Relaxed structures from a DFT study of these cases:
- MoCl5 adsorbed on a full inhibitor layer of butanethiol (bound by BuSH + OH* → C4H9S* + H2O; 2.7 per nm²) on amorphous TiO2 with 4.1 OH per nm²
- the reaction [C4H9S]* + MoCl5 → Cl* + [C4H9S]MoCl4 at a full inhibitor layer of butanethiol (bound by BuSH + OH* → C4H9S* + H2O; 2.7 per nm²) on amorphous TiO2 with 4.1 OH per nm²
- the reaction MoCl5 → MoCl4* + Cl* at a full inhibitor layer of butanethiol (bound by BuSH + OH* → C4H9S* + H2O; 2.7 per nm²) on amorphous TiO2 with 4.1 OH per nm²
- the reaction O-H* + MoCl5 → O-MoCl4* + HCl at a full inhibitor layer of butanethiol (bound by BuSH + OH* → C4H9S* + H2O; 2.7 per nm²) on amorphous TiO2 with 4.1 OH per nm²
- MoCl5 adsorbed on a full inhibitor layer of butanethiol (bound by BuSH + OH* → C4H9S* + H2O; 2.7 per nm²), less one molecule per cell, on amorphous TiO2 with 4.1 OH per nm²
- the reaction [C4H9S]* + MoCl5 → Cl* + [C4H9S]MoCl4 at a full inhibitor layer of butanethiol (bound by BuSH + OH* → C4H9S* + H2O; 2.7 per nm²), less one molecule per cell, on amorphous TiO2 with 4.1 OH per nm²
- the reaction MoCl5 → MoCl4* + Cl* at a full inhibitor layer of butanethiol (bound by BuSH + OH* → C4H9S* + H2O; 2.7 per nm²), less one molecule per cell, on amorphous TiO2 with 4.1 OH per nm²
- the reaction O-H* + MoCl5 → O-MoCl4* + HCl at a full inhibitor layer of butanethiol (bound by BuSH + OH* → C4H9S* + H2O; 2.7 per nm²), less one molecule per cell, on amorphous TiO2 with 4.1 OH per nm²

They can include metastable forms and reference structures, such as a clean host or a free molecule. Learned potentials proposed many of the starting structures, and made any amorphous part.

A slab (C16H38O71S4Ti36), relaxed in r2SCAN+rVV10 with the first 47 atoms held:
165
Lattice="13 0 0 -6.5 11.2583 0 0 0 30" pbc="T T F"
O 7.145 3.862 6
O -3.152 5.491 6.403
O 4.19 3.112 6.476
O 3.922 0.177 6.751
Ti 8.773 4.061 6.781
O -2.293 8.465 6.923
O 9.6 2.466 7.042
Ti 5.65 3.967 7.07
Ti -2.344 6.75 7.475
Ti 3.905 1.723 7.724
O 5.365 5.664 7.66
Ti -2.189 10.043 7.885
O -0.652 6.258 7.987
Ti 9.406 1.253 8.396
O 8.118 4.448 8.43
O 4.618 8.38 8.356
O 4.009 11.092 8.418
O 5.609 2.754 8.466
O 7.615 0.843 8.588
O 2.293 1.978 8.579
O -0.467 9.516 8.633
O -3.709 9.711 8.83
Ti 5.281 6.845 9.042
O 4.681 0.531 9.054
O -3.212 6.684 9.059
O 7.301 7.459 9.077
O 1.489 4.777 9.332
O 6.505 10.214 9.357
Ti 4.756 9.804 9.48
Ti 6.247 1.338 9.596
Ti 8.244 5.801 9.605
Ti 0.101 5.889 9.558
Ti -5.105 9.102 9.731
O 9.809 2.031 9.945
O 3.756 6.204 9.909
Ti 1.299 1.832 10.098
Ti 0.307 9.35 10.187
O 2.165 9.78 10.227
O -0.526 1.768 10.281
O 6.402 5.481 10.282
O 0.693 7.411 10.531
Ti 2.87 4.807 10.566
O -1.097 5.112 10.661
O 4.293 3.589 10.766
O 5.373 8.192 10.752
O -0.17 11.157 10.923
O 1.778 0.325 10.963
O 6.792 2.583 11.079
Ti 10.985 1.414 11.196
O 8.907 5.049 11.161
O 1.805 3.085 11.337
O -1.361 8.978 11.308
O 4.389 10.72 11.254
Ti 5.799 4.26 11.443
O -4.412 8.753 11.44
Ti -2.444 4.942 11.835
Ti 2.678 10.134 11.963
O 1.941 5.52 12.098
O 8.811 0.729 12.182
O 10.708 3.049 12.151
O 4.642 5.608 12.317
Ti 1.535 7.307 12.288
O 3.14 8.145 12.321
Ti -2.851 8.575 12.309
Ti 5.076 7.519 12.367
O 0.954 9.359 12.448
O -2.405 6.769 12.513
Ti 2.147 0.049 12.733
Ti 7.488 1.859 12.676
Ti -0.736 10.42 12.65
O -2.696 10.57 12.746
O 6.802 6.941 12.973
O 11.873 1.158 13.105
Ti 1.854 3.373 13.214
O 6.235 3.924 13.337
O 6.28 0.759 13.456
O 2.178 1.623 13.546
O 5.522 8.967 13.471
O -5.554 10.325 13.694
O -2.168 4.754 13.776
Ti -1.48 2.977 13.891
O 0.606 6.958 13.919
O 0.245 3.614 13.966
H 0.348 6.031 14.048
O -3.734 8.18 14.049
Ti 7.336 8.298 14.01
O 3.542 10.434 14.042
Ti 5.454 10.801 13.975
O 8.332 2.721 14.088
Ti 4.693 5.017 14.134
O -1.071 9.248 14.072
O 3.203 4.023 14.24
Ti -2.854 6.446 14.403
O 4.212 6.747 14.547
H 7.25 0.376 14.807
Ti 7.424 4.298 14.994
O 8.605 5.632 14.985
O 8.012 0.377 15.423
O 10.661 2.478 15.392
Ti -0.309 8.282 15.363
O -1.534 6.847 15.505
O 5.886 5.071 15.583
O 6.772 7.898 15.669
O 1.419 8.914 15.657
Ti 2.817 10.018 15.707
Ti 8.957 1.995 15.841
H 2.37 1.085 15.892
S 12.447 0.35 16.063
Ti 5.052 7.37 16.076
O 4.125 8.891 16.323
H -0.239 4.617 16.409
O 7.955 3.298 16.492
H -5.218 10.115 16.524
H 2.05 5.745 16.617
H 3.527 2.103 16.74
C 2.54 1.64 16.815
H 1.797 2.441 16.849
H -3.428 8.782 17.038
C -6.004 10.567 17.132
S -1.072 9.148 17.393
C -0.325 4.574 17.497
H -2.587 7.298 17.479
H 6.349 9.769 17.497
H 7.212 0.156 17.684
S 9.625 0.381 17.651
H -1.383 4.686 17.745
C 1.984 5.599 17.704
C -2.691 8.356 17.724
H -0.012 3.575 17.812
H 2.39 4.602 17.899
H 0.109 6.645 17.93
H -3.315 11.182 17.916
C 2.454 0.732 18.032
S 4.643 6.335 18.103
H 2.598 7.65 18.103
C 0.526 5.656 18.151
C 1.075 0.127 18.291
C 2.856 6.633 18.405
C 7.974 0.231 18.462
H 0.364 0.911 18.57
H 7.779 8.229 18.686
H 2.756 1.282 18.93
H 7.877 2.338 18.871
H 5.571 1.482 18.981
H 1.487 10.539 18.999
H 8.609 6.757 19.125
H 0.482 5.552 19.241
C -3.141 8.51 19.166
H -5.359 10.716 19.154
C 7.678 1.399 19.394
C -4.484 7.818 19.385
H -3.218 9.569 19.433
H 2.73 6.561 19.488
H -2.385 8.079 19.831
C 6.221 1.396 19.86
H -0.613 10.515 20.063
H 8.352 1.363 20.255
H 6.052 2.299 20.455
C 5.828 0.164 20.666
C 8.005 7.956 20.811
H 7.045 7.452 20.936
H 4.802 0.244 21.031
H -5.131 9.006 21.081
H 6.48 0.038 21.535
H -4.29 7.522 21.524

A slab (C16Cl5H38MoO71S4Ti36, net moment 1 μB), relaxed in r2SCAN+rVV10 with the first 47 atoms held:
171
Lattice="13 0 0 -6.5 11.2583 0 0 0 30" pbc="T T F"
O 7.145 3.862 6
O -3.152 5.491 6.403
O 4.19 3.112 6.476
O 3.922 0.177 6.751
Ti 8.773 4.061 6.781
O -2.293 8.465 6.923
O 9.6 2.466 7.042
Ti 5.65 3.967 7.07
Ti -2.344 6.75 7.475
Ti 3.905 1.723 7.724
O 5.365 5.664 7.66
Ti -2.189 10.043 7.885
O -0.652 6.258 7.987
Ti 9.406 1.253 8.396
O 8.118 4.448 8.43
O 4.618 8.38 8.356
O 4.009 11.092 8.418
O 5.609 2.754 8.466
O 7.615 0.843 8.588
O 2.293 1.978 8.579
O -0.467 9.516 8.633
O -3.709 9.711 8.83
Ti 5.281 6.845 9.042
O 4.681 0.531 9.054
O -3.212 6.684 9.059
O 7.301 7.459 9.077
O 1.489 4.777 9.332
O 6.505 10.214 9.357
Ti 4.756 9.804 9.48
Ti 6.247 1.338 9.596
Ti 8.244 5.801 9.605
Ti 0.101 5.889 9.558
Ti -5.105 9.102 9.731
O 9.809 2.031 9.945
O 3.756 6.204 9.909
Ti 1.299 1.832 10.098
Ti 0.307 9.35 10.187
O 2.165 9.78 10.227
O -0.526 1.768 10.281
O 6.402 5.481 10.282
O 0.693 7.411 10.531
Ti 2.87 4.807 10.566
O -1.097 5.112 10.661
O 4.293 3.589 10.766
O 5.373 8.192 10.752
O -0.17 11.157 10.923
O 1.778 0.325 10.963
O 6.777 2.584 11.106
Ti 10.989 1.411 11.193
O 8.906 5.044 11.157
O 4.386 10.722 11.249
O 1.794 3.09 11.328
O -4.396 8.704 11.407
O -1.336 8.956 11.351
Ti 5.797 4.272 11.453
Ti -2.454 4.941 11.837
Ti 2.685 10.132 11.968
O 10.698 3.045 12.142
O 1.915 5.528 12.058
O 8.8 0.721 12.189
Ti 1.531 7.306 12.279
Ti -2.863 8.551 12.296
O 4.653 5.612 12.358
Ti 5.106 7.514 12.367
O 3.145 8.114 12.363
O -2.401 6.747 12.542
O 0.959 9.341 12.451
Ti 2.186 0.085 12.731
Ti 7.474 1.84 12.695
Ti -0.724 10.39 12.694
O -2.687 10.531 12.758
O 6.842 6.986 12.918
O 11.901 1.169 13.102
Ti 1.8 3.394 13.187
O 6.289 3.986 13.354
O 6.263 0.762 13.459
O 5.517 8.973 13.472
O 2.164 1.66 13.565
O -5.538 10.318 13.579
O -2.305 4.713 13.805
Ti -1.506 2.976 13.882
O 0.185 3.688 13.936
O 0.551 6.852 13.887
H 0.288 5.918 13.965
O -3.741 8.182 14.022
Ti 7.335 8.325 13.991
O 3.561 10.442 13.984
Ti 5.502 10.804 13.968
O 3.128 4.193 14.098
O 8.293 2.649 14.182
Ti 4.727 4.977 14.176
O -0.994 9.338 14.213
Ti -2.957 6.423 14.41
O 4.602 6.659 14.75
O 8.414 5.666 14.949
H 7.229 0.354 14.954
Ti 7.462 4.163 15.056
Ti -0.223 8.143 15.303
O 10.688 2.4 15.381
O 1.529 8.836 15.391
O 8.055 0.323 15.474
O -1.64 6.863 15.486
Ti 2.806 10.029 15.601
O 6.782 7.989 15.669
O 5.71 4.354 15.803
H -3.861 11.139 15.824
Ti 9.029 1.953 15.947
S 12.566 0.317 16.02
Cl 3.099 2.446 16.344
O 4.144 8.945 16.323
H -4.015 9.439 16.273
Ti 5.144 7.531 16.369
H -2.452 10.242 16.378
C -3.523 10.379 16.532
O 8.267 3.419 16.552
H 0.475 5.506 17.057
H 7.017 9.643 17.106
Cl 5.9 1.504 17.183
S 3.578 5.571 17.332
H 1.306 4.003 17.434
C 6.681 10.616 17.45
Mo 4.744 3.567 17.513
S 9.847 0.351 17.606
H -1.78 4.468 17.614
S -0.326 8.578 17.586
H -2.679 8.157 17.842
H 1.282 1.17 17.896
H -0.957 2.937 17.902
C 0.952 4.941 17.868
C -3.819 10.782 17.972
H -1.728 6.692 18.051
H 5.79 10.477 18.061
H 1.055 10.977 18.08
C 1.286 0.117 18.192
H 3.424 0.248 18.316
C -1.784 7.75 18.311
C -1.27 3.871 18.377
C 2.127 5.746 18.42
H 1.898 6.813 18.466
Cl 5.718 7.543 18.574
H -3.71 9.903 18.614
C 1.937 11.166 18.693
Cl 6.487 4.343 18.773
C -0.071 4.616 18.952
H 8.609 7.047 19.007
H -2.001 3.624 19.15
H 7.962 1.931 19.21
H 2.234 10.224 19.158
H 1.048 0.105 19.259
H 2.436 5.385 19.402
H -0.392 5.536 19.45
Cl 3.693 2.976 19.49
C 8.154 0.986 19.727
H 0.416 4.002 19.718
C -1.797 7.939 19.823
H 6.068 0.528 19.954
C 8.746 7.269 20.067
H -1.998 8.99 20.056
H -0.799 7.725 20.218
H -4.559 8.307 20.229
H -2.549 5.99 20.335
H 9.042 1.133 20.353
C -2.819 7.036 20.516
C 6.947 0.636 20.598
H 8.049 6.633 20.615
H 0.724 9.745 20.811
H 6.742 1.489 21.252
C 0.636 10.636 21.436
H -2.739 7.192 21.596
H -0.213 10.479 22.104
H 1.537 10.703 22.052

A slab (C16Cl5H38MoO71S4Ti36, net moment 1 μB), relaxed in r2SCAN+rVV10 with the first 47 atoms held:
171
Lattice="13 0 0 -6.5 11.2583 0 0 0 30" pbc="T T F"
O 7.145 3.862 6
O -3.152 5.491 6.403
O 4.19 3.112 6.476
O 3.922 0.177 6.751
Ti 8.773 4.061 6.781
O -2.293 8.465 6.923
O 9.6 2.466 7.042
Ti 5.65 3.967 7.07
Ti -2.344 6.75 7.475
Ti 3.905 1.723 7.724
O 5.365 5.664 7.66
Ti -2.189 10.043 7.885
O -0.652 6.258 7.987
Ti 9.406 1.253 8.396
O 8.118 4.448 8.43
O 4.618 8.38 8.356
O 4.009 11.092 8.418
O 5.609 2.754 8.466
O 7.615 0.843 8.588
O 2.293 1.978 8.579
O -0.467 9.516 8.633
O -3.709 9.711 8.83
Ti 5.281 6.845 9.042
O 4.681 0.531 9.054
O -3.212 6.684 9.059
O 7.301 7.459 9.077
O 1.489 4.777 9.332
O 6.505 10.214 9.357
Ti 4.756 9.804 9.48
Ti 6.247 1.338 9.596
Ti 8.244 5.801 9.605
Ti 0.101 5.889 9.558
Ti -5.105 9.102 9.731
O 9.809 2.031 9.945
O 3.756 6.204 9.909
Ti 1.299 1.832 10.098
Ti 0.307 9.35 10.187
O 2.165 9.78 10.227
O -0.526 1.768 10.281
O 6.402 5.481 10.282
O 0.693 7.411 10.531
Ti 2.87 4.807 10.566
O -1.097 5.112 10.661
O 4.293 3.589 10.766
O 5.373 8.192 10.752
O -0.17 11.157 10.923
O 1.778 0.325 10.963
O 6.772 2.582 11.113
Ti 10.988 1.413 11.194
O 8.898 5.037 11.154
O 1.795 3.089 11.327
O -1.342 8.958 11.336
O 4.387 10.72 11.255
O -4.395 8.711 11.414
Ti 5.795 4.279 11.462
Ti -2.46 4.941 11.83
Ti 2.686 10.122 11.97
O 10.696 3.048 12.138
O 1.915 5.522 12.062
O 8.807 0.717 12.191
Ti 1.524 7.303 12.28
Ti -2.856 8.555 12.305
O 4.654 5.604 12.372
Ti 5.103 7.504 12.36
O 3.138 8.112 12.362
O -2.42 6.747 12.534
O 0.955 9.343 12.451
Ti 2.184 0.104 12.734
Ti 7.485 1.837 12.695
Ti -0.73 10.398 12.678
O -2.687 10.553 12.744
O 6.832 6.98 12.907
O 11.878 1.175 13.109
Ti 1.81 3.41 13.185
O 6.302 3.985 13.368
O 5.505 8.978 13.441
O 6.285 0.747 13.467
O 2.174 1.677 13.574
O -5.554 10.343 13.572
O -2.306 4.719 13.79
Ti -1.499 2.991 13.881
O 0.193 3.704 13.927
H 0.256 5.928 13.946
O 0.544 6.855 13.882
O -3.745 8.177 14.027
Ti 7.335 8.345 13.951
O 3.543 10.42 14.005
Ti 5.48 10.8 13.953
O 3.142 4.196 14.107
O 8.306 2.633 14.186
Ti 4.742 4.975 14.208
O -1.043 9.295 14.16
Ti -2.98 6.413 14.411
O 4.58 6.654 14.79
H 7.262 0.348 14.922
O 8.416 5.623 14.974
Ti 7.436 4.132 15.078
Ti -0.266 8.152 15.294
O 10.71 2.457 15.4
O 1.486 8.845 15.425
O 8.05 0.318 15.502
O -1.642 6.836 15.472
O 6.786 8.021 15.61
Ti 2.803 10.004 15.632
H 2.746 0.282 15.81
O 5.697 4.348 15.824
Ti 9.055 1.941 15.935
S 12.492 0.311 16.018
H -4.161 9.825 15.991
H 1.845 5.369 16.171
H -2.512 10.369 16.257
Ti 5.18 7.524 16.388
O 4.105 8.894 16.399
C -3.558 10.64 16.398
Cl 2.808 2.843 16.544
O 8.224 3.345 16.575
Cl 5.655 1.579 16.969
H 1.771 6.92 17.055
H 7.01 9.663 17.08
C 1.948 5.844 17.152
C 6.647 10.621 17.432
S -0.52 8.688 17.544
S 9.79 0.326 17.634
Mo 4.695 3.602 17.648
S 3.712 5.742 17.598
H -2.867 8.153 17.647
H -0.001 5.366 17.8
H 1.183 1.208 17.911
C -3.861 10.863 17.874
H -1.861 6.758 18.029
H 0.936 11.11 17.961
H 5.77 10.451 18.056
C 1.241 0.146 18.164
H 1.189 4.154 18.248
C 1.019 5.232 18.186
C -1.988 7.827 18.209
H 3.38 0.285 18.305
H -3.753 9.912 18.405
Cl 6.106 7.532 18.485
C 1.795 11.193 18.629
Cl 6.515 4.319 18.815
H 1.983 10.207 19.061
H 1.042 0.077 19.238
H 7.905 1.952 19.249
H 0.958 6.936 19.494
Cl 3.79 2.883 19.617
C 1.128 5.855 19.57
C 8.041 0.969 19.711
H -4.281 7.801 19.719
C -2.152 8.108 19.694
H 5.934 0.576 19.86
H 2.15 5.722 19.943
H -2.21 9.189 19.862
H -3.354 6.353 20.033
H -0.888 5.353 20.202
C -3.399 7.428 20.249
H -1.263 7.759 20.231
H 8.915 1.041 20.367
C 6.801 0.615 20.529
C 0.142 5.23 20.547
H 0.329 4.158 20.654
H 0.417 10.865 20.945
H 6.406 2.62 21.246
H 0.218 5.682 21.537
C 6.552 1.616 21.649
C -3.563 7.645 21.747
H -3.624 8.71 21.983
H 8.529 7.167 22.119
H 5.66 1.356 22.223
H 7.399 1.651 22.338
H -2.715 7.231 22.298

A slab (C16H38O71S4Ti36), relaxed in r2SCAN+rVV10 with the first 47 atoms held:
165
Lattice="13 0 0 -6.5 11.2583 0 0 0 30" pbc="T T F"
O 7.145 3.862 6
O -3.152 5.491 6.403
O 4.19 3.112 6.476
O 3.922 0.177 6.751
Ti 8.773 4.061 6.781
O -2.293 8.465 6.923
O 9.6 2.466 7.042
Ti 5.65 3.967 7.07
Ti -2.344 6.75 7.475
Ti 3.905 1.723 7.724
O 5.365 5.664 7.66
Ti -2.189 10.043 7.885
O -0.652 6.258 7.987
Ti 9.406 1.253 8.396
O 8.118 4.448 8.43
O 4.618 8.38 8.356
O 4.009 11.092 8.418
O 5.609 2.754 8.466
O 7.615 0.843 8.588
O 2.293 1.978 8.579
O -0.467 9.516 8.633
O -3.709 9.711 8.83
Ti 5.281 6.845 9.042
O 4.681 0.531 9.054
O -3.212 6.684 9.059
O 7.301 7.459 9.077
O 1.489 4.777 9.332
O 6.505 10.214 9.357
Ti 4.756 9.804 9.48
Ti 6.247 1.338 9.596
Ti 8.244 5.801 9.605
Ti 0.101 5.889 9.558
Ti -5.105 9.102 9.731
O 9.809 2.031 9.945
O 3.756 6.204 9.909
Ti 1.299 1.832 10.098
Ti 0.307 9.35 10.187
O 2.165 9.78 10.227
O -0.526 1.768 10.281
O 6.402 5.481 10.282
O 0.693 7.411 10.531
Ti 2.87 4.807 10.566
O -1.097 5.112 10.661
O 4.293 3.589 10.766
O 5.373 8.192 10.752
O -0.17 11.157 10.923
O 1.778 0.325 10.963
O 6.792 2.582 11.09
Ti 10.985 1.415 11.197
O 8.903 5.049 11.16
O 1.802 3.084 11.34
O -1.354 8.976 11.31
O 4.39 10.721 11.253
Ti 5.797 4.262 11.446
O -4.416 8.75 11.441
Ti -2.446 4.941 11.831
Ti 2.682 10.125 11.958
O 1.935 5.518 12.097
O 8.82 0.724 12.192
O 10.704 3.049 12.151
O 4.633 5.606 12.305
Ti 1.537 7.308 12.286
O 3.14 8.149 12.311
Ti -2.85 8.575 12.301
Ti 5.083 7.516 12.369
O 0.956 9.356 12.448
O -2.402 6.769 12.505
Ti 2.162 0.067 12.735
Ti 7.498 1.853 12.679
Ti -0.729 10.417 12.657
O -2.689 10.569 12.742
O 6.805 6.941 12.964
O 11.872 1.166 13.103
Ti 1.85 3.384 13.217
O 6.217 3.942 13.353
O 5.541 8.986 13.44
O 6.29 0.755 13.462
O 2.2 1.637 13.559
O -5.54 10.347 13.694
O -2.173 4.754 13.77
Ti -1.485 2.983 13.895
O 0.619 6.957 13.924
O 0.24 3.611 13.976
O -3.722 8.188 14.04
Ti 7.349 8.315 13.984
Ti 5.465 10.808 13.964
O 8.32 2.734 14.093
Ti 4.683 5.035 14.127
H 0.353 6.032 14.05
O -1.059 9.261 14.092
O 3.559 10.42 14.055
O 3.187 4.053 14.245
Ti -2.852 6.45 14.396
O 4.233 6.783 14.496
H 7.268 0.366 14.819
Ti 7.408 4.318 14.997
O 8.604 5.632 14.979
O 8.031 0.383 15.434
O 10.649 2.489 15.398
Ti -0.287 8.274 15.363
O -1.528 6.841 15.486
O 5.874 5.132 15.586
O 6.792 7.932 15.638
O 1.436 8.941 15.632
Ti 2.851 10.019 15.722
Ti 8.946 2.012 15.849
H 2.096 1.538 16.007
S 12.419 0.346 16.061
Ti 5.08 7.357 16.05
O 4.133 8.852 16.363
O 7.932 3.316 16.49
H -5.185 10.186 16.488
H 3.262 2.471 16.939
H 0.397 5.368 16.868
C 2.309 1.94 16.998
H -3.393 8.784 16.979
C -5.995 10.579 17.106
H 1.532 2.672 17.23
H 2.062 7.208 17.406
S -1.04 9.074 17.421
H 6.394 9.74 17.437
H -2.616 7.276 17.458
S 9.637 0.392 17.665
C -2.694 8.339 17.693
H 0.771 11.139 17.69
H 3.124 0.102 17.763
C 0.283 5.269 17.952
C 2.364 0.84 18.05
H -0.105 4.266 18.145
S 4.772 6.248 18.057
C 1.041 0.118 18.297
H 2.364 4.822 18.273
H -0.476 5.992 18.266
C 7.996 0.127 18.468
C 2.098 6.945 18.469
H 7.752 8.22 18.549
H 0.278 0.826 18.637
H 7.493 2.212 18.642
C 1.609 5.514 18.658
H 3.76 8.264 18.92
H 5.449 0.798 19.008
H 2.7 1.263 19.003
C 3.507 7.205 18.983
H 1.409 7.635 18.972
H 8.559 6.765 19.067
C -3.191 8.517 19.117
H 1.612 10.501 19.1
H -5.321 10.66 19.114
C 7.515 1.321 19.276
C 8.455 7.832 19.294
H -3.267 9.581 19.363
H 1.511 5.304 19.729
C 6.114 1.075 19.833
H -2.461 8.089 19.814
H 5.49 3.151 19.876
H 3.607 6.889 20.025
H 8.216 1.531 20.09
H 6.132 0.212 20.508
C 5.56 2.297 20.554
C 7.875 8.004 20.691
H 6.908 7.506 20.776
H 7.733 9.06 20.933
H 4.562 2.105 20.954
H 6.202 2.587 21.389
H 8.54 7.581 21.448

A slab (C16H38O71S4Ti36), relaxed in r2SCAN+rVV10 with the first 47 atoms held:
165
Lattice="13 0 0 -6.5 11.2583 0 0 0 30" pbc="T T F"
O 7.145 3.862 6
O -3.152 5.491 6.403
O 4.19 3.112 6.476
O 3.922 0.177 6.751
Ti 8.773 4.061 6.781
O -2.293 8.465 6.923
O 9.6 2.466 7.042
Ti 5.65 3.967 7.07
Ti -2.344 6.75 7.475
Ti 3.905 1.723 7.724
O 5.365 5.664 7.66
Ti -2.189 10.043 7.885
O -0.652 6.258 7.987
Ti 9.406 1.253 8.396
O 8.118 4.448 8.43
O 4.618 8.38 8.356
O 4.009 11.092 8.418
O 5.609 2.754 8.466
O 7.615 0.843 8.588
O 2.293 1.978 8.579
O -0.467 9.516 8.633
O -3.709 9.711 8.83
Ti 5.281 6.845 9.042
O 4.681 0.531 9.054
O -3.212 6.684 9.059
O 7.301 7.459 9.077
O 1.489 4.777 9.332
O 6.505 10.214 9.357
Ti 4.756 9.804 9.48
Ti 6.247 1.338 9.596
Ti 8.244 5.801 9.605
Ti 0.101 5.889 9.558
Ti -5.105 9.102 9.731
O 9.809 2.031 9.945
O 3.756 6.204 9.909
Ti 1.299 1.832 10.098
Ti 0.307 9.35 10.187
O 2.165 9.78 10.227
O -0.526 1.768 10.281
O 6.402 5.481 10.282
O 0.693 7.411 10.531
Ti 2.87 4.807 10.566
O -1.097 5.112 10.661
O 4.293 3.589 10.766
O 5.373 8.192 10.752
O -0.17 11.157 10.923
O 1.778 0.325 10.963
O 6.792 2.583 11.087
Ti 10.988 1.41 11.195
O 8.91 5.05 11.161
O 4.388 10.717 11.249
O 1.803 3.087 11.335
O -1.343 8.969 11.329
Ti 5.796 4.263 11.446
O -4.418 8.723 11.429
Ti -2.441 4.93 11.835
Ti 2.684 10.123 11.944
O 1.939 5.524 12.098
O 8.822 0.71 12.2
O 10.701 3.038 12.158
O 4.643 5.62 12.308
Ti 1.536 7.313 12.29
O 3.141 8.162 12.325
Ti -2.862 8.561 12.292
Ti 5.088 7.537 12.382
O -2.391 6.761 12.506
O 0.959 9.352 12.45
Ti 2.181 0.08 12.731
Ti 7.491 1.839 12.672
Ti -0.725 10.403 12.674
O -2.687 10.543 12.746
O 6.809 6.952 12.973
O 11.902 1.16 13.083
Ti 1.864 3.395 13.213
O 6.209 3.939 13.35
O 6.278 0.758 13.457
O 5.547 9.002 13.464
O 2.239 1.651 13.555
O -5.521 10.338 13.659
O -2.149 4.745 13.777
Ti -1.468 2.962 13.893
O 0.608 6.966 13.923
O 0.256 3.604 13.964
H 0.342 6.041 14.049
O -3.711 8.186 14.035
Ti 7.354 8.313 14.002
Ti 5.517 10.836 14.005
O 8.315 2.719 14.082
Ti 4.692 5.048 14.128
O 3.611 10.489 14.145
O -1.014 9.316 14.162
O 3.182 4.088 14.251
Ti -2.835 6.441 14.394
O 4.245 6.808 14.489
H 7.22 0.359 14.88
Ti 7.418 4.316 14.981
O 8.613 5.632 14.957
H 4.387 1.766 15.394
O 10.658 2.438 15.377
Ti -0.269 8.273 15.403
H -3.864 11.122 15.431
O 7.989 0.378 15.485
O -1.535 6.852 15.502
O 5.901 5.148 15.571
O 6.796 7.927 15.66
O 1.452 8.921 15.66
Ti 8.942 2.001 15.834
Ti 2.851 10.027 15.757
S 12.657 0.408 16.05
Ti 5.062 7.369 16.053
H 2.066 2.18 16.222
O 4.143 8.875 16.38
C 2.448 0.074 16.487
C 4.193 1.889 16.464
O 7.956 3.327 16.474
H 0.119 4.524 16.458
H 4.423 2.922 16.74
H -5.532 9.757 16.734
C 2.745 1.535 16.788
H 1.763 6.489 16.802
H -3.217 8.376 16.85
C -5.432 10.83 16.887
H 4.884 1.233 17.003
H -3.327 10.718 17.03
H 0.185 3.14 17.546
C 0.251 4.229 17.503
H 2.41 4.248 17.542
S -0.98 9.024 17.496
S 9.712 0.426 17.646
H 8.398 6.445 17.586
H 2.544 1.731 17.849
H -2.127 6.295 17.812
C -2.668 8.37 17.795
H 0.905 10.944 17.806
S 4.515 6.156 17.946
C 1.719 6.251 17.875
H -5.62 11.035 17.945
C 1.577 4.745 18.047
H -0.591 4.637 18.067
H 0.829 6.755 18.274
H 7.311 2.102 18.401
C -2.7 6.99 18.43
H 2.963 7.942 18.431
C 8.116 0.111 18.517
H -3.149 9.095 18.457
H 9.375 4.375 18.648
C 8.867 6.481 18.576
C 2.935 6.86 18.562
H 1.668 4.492 19.111
H 5.559 0.476 19.23
C 7.521 1.349 19.166
C 8.8 5.105 19.224
H 8.278 7.196 19.163
H 7.771 4.743 19.278
H 1.841 10.602 19.261
H -2.208 7.027 19.409
H 5.272 2.943 19.58
H 2.911 6.642 19.632
C 6.226 1.023 19.906
H 8.246 1.801 19.852
H 9.207 5.127 20.238
C 5.531 2.281 20.411
H 6.438 0.345 20.739
H 4.612 2.041 20.948
H 6.178 2.843 21.089
